Relaxed structures: P4mm BaTiO3(100) on I4/mmm Rb2HgO2(001)

1 cell of BaTiO3(100) on 1 of Rb2HgO2(001), with [001] along [010]; the film is strained by +2.8% and +1.2% in the plane and −1.0% along its normal. The learned potential PET-MAD placed the film on the substrate, for up to three pairs of terminations. DFT then relaxed up to 6 Å on each side of the interface, with the rest of the substrate held and the rest of the film rigid, and the same atoms of each slab alone.

The interface (5 Ba, 3 Hg, 21 O, 6 Rb and 5 Ti atoms), relaxed in r2SCAN+rVV10:
40
Lattice="4.0872 0 0 0 4.0872 0 0 0 51.84" pbc="T T F"
Rb 2.05 2.052 6.745
O 0.009 0.011 7.245
Hg 0.004 0.006 9.215
O 0 0 11.184
Rb 2.044 2.044 11.586
Rb 0 0 13.944
O 2.044 2.044 14.347
Hg 2.044 2.044 16.331
O 2.044 2.044 18.315
Rb 0 0 18.717
Rb 2.044 2.044 21.076
O 0.01 4.077 21.486
Hg 4.04 0.031 23.449
O 3.957 0.096 25.401
Rb 1.967 2.089 25.569
O 1.848 0.078 27.489
O 3.976 2.207 27.49
Ti 0.027 4.027 27.491
O 3.951 0.103 29.415
Ba 1.997 2.058 29.397
O 1.865 0.071 31.385
O 3.984 2.189 31.385
Ti 0.024 4.03 31.387
O 3.951 0.101 33.343
Ba 1.998 2.057 33.341
O 1.863 0.092 35.31
O 3.98 2.193 35.31
Ti 0.021 4.028 35.308
O 3.951 0.101 37.279
Ba 1.998 2.057 37.276
O 1.863 0.092 39.246
O 3.98 2.193 39.246
Ti 0.021 4.028 39.244
O 3.948 0.104 41.195
Ba 1.999 2.053 41.186
O 1.889 0.06 43.195
O 3.992 2.164 43.195
Ti 0.005 4.048 43.21
Ba 2.017 2.04 45.02
O 3.94 0.111 45.082

The strained slab of P4mm BaTiO3(100) alone (5 Ba, 15 O and 5 Ti atoms), relaxed in r2SCAN+rVV10:
25
Lattice="4.0872 0 0 0 4.0872 0 0 0 30.72" pbc="T T F"
O 1.791 0.129 6.552
O 3.923 2.261 6.552
Ti 4.086 4.052 6.66
Ba 1.97 2.082 8.419
O 3.932 0.119 8.514
O 1.846 0.087 10.48
O 3.965 2.205 10.48
Ti 0.011 4.04 10.496
O 3.935 0.114 12.437
Ba 1.983 2.07 12.435
O 1.847 0.105 14.404
O 3.964 2.207 14.404
Ti 0.005 4.041 14.402
O 3.935 0.114 16.373
Ba 1.983 2.07 16.37
O 1.847 0.105 18.34
O 3.964 2.207 18.34
Ti 0.005 4.041 18.338
O 3.933 0.117 20.289
Ba 1.984 2.066 20.28
O 1.873 0.074 22.289
O 3.977 2.178 22.289
Ti 4.077 4.061 22.304
Ba 2.001 2.053 24.113
O 3.925 0.124 24.176

The interface (5 Ba, 3 Hg, 21 O, 6 Rb and 5 Ti atoms), relaxed in r2SCAN+rVV10:
40
Lattice="4.0872 0 0 0 4.0872 0 0 0 53.76" pbc="T T F"
Rb 2.05 2.052 7.329
O 0.009 0.011 7.83
Hg 0.004 0.006 9.799
O 0 0 11.768
Rb 2.044 2.044 12.171
Rb 0 0 14.529
O 2.044 2.044 14.931
Hg 2.044 2.044 16.915
O 2.044 2.044 18.899
Rb 0 0 19.302
Rb 2.044 2.044 21.66
O 0 0 22.066
Hg 4.073 0.007 24.032
O 4.059 0.012 25.999
Rb 2.018 2.055 26.183
O 1.916 2.149 28.822
Ba 4.056 0.01 28.854
O 1.961 0.124 30.72
Ti 2.065 2 30.713
O 3.941 2.105 30.72
Ba 4.052 0.012 32.721
O 1.919 2.145 32.71
O 1.949 0.148 34.667
Ti 2.078 1.983 34.665
O 3.919 2.134 34.667
Ba 4.055 0.012 36.633
O 1.92 2.143 36.635
O 1.949 0.148 38.603
Ti 2.078 1.983 38.6
O 3.919 2.134 38.602
Ba 4.055 0.012 40.569
O 1.92 2.143 40.571
O 1.946 0.152 42.526
Ti 2.083 1.979 42.51
O 3.914 2.12 42.527
O 1.919 2.147 44.489
Ba 4.047 0.016 44.587
Ti 2.073 1.991 46.347
O 1.91 0.202 46.462
O 3.863 2.154 46.462

The strained slab of P4mm BaTiO3(100) alone (5 Ba, 15 O and 5 Ti atoms), relaxed in r2SCAN+rVV10:
25
Lattice="4.0872 0 0 0 4.0872 0 0 0 30.72" pbc="T T F"
O 1.909 2.154 6.539
Ba 4.059 0.003 6.605
O 1.955 0.122 8.43
Ti 2.052 2.008 8.413
O 3.941 2.108 8.43
Ba 4.046 0.016 10.444
O 1.915 2.148 10.426
O 1.943 0.152 12.382
Ti 2.072 1.987 12.38
O 3.914 2.138 12.381
Ba 4.049 0.016 14.348
O 1.915 2.147 14.35
O 1.943 0.152 16.317
Ti 2.072 1.987 16.315
O 3.914 2.138 16.317
Ba 4.049 0.016 18.283
O 1.915 2.147 18.286
O 1.94 0.156 20.241
Ti 2.078 1.983 20.225
O 3.908 2.124 20.242
O 1.913 2.151 22.204
Ba 4.041 0.02 22.302
Ti 2.068 1.995 24.062
O 1.905 0.206 24.177
O 3.857 2.158 24.177
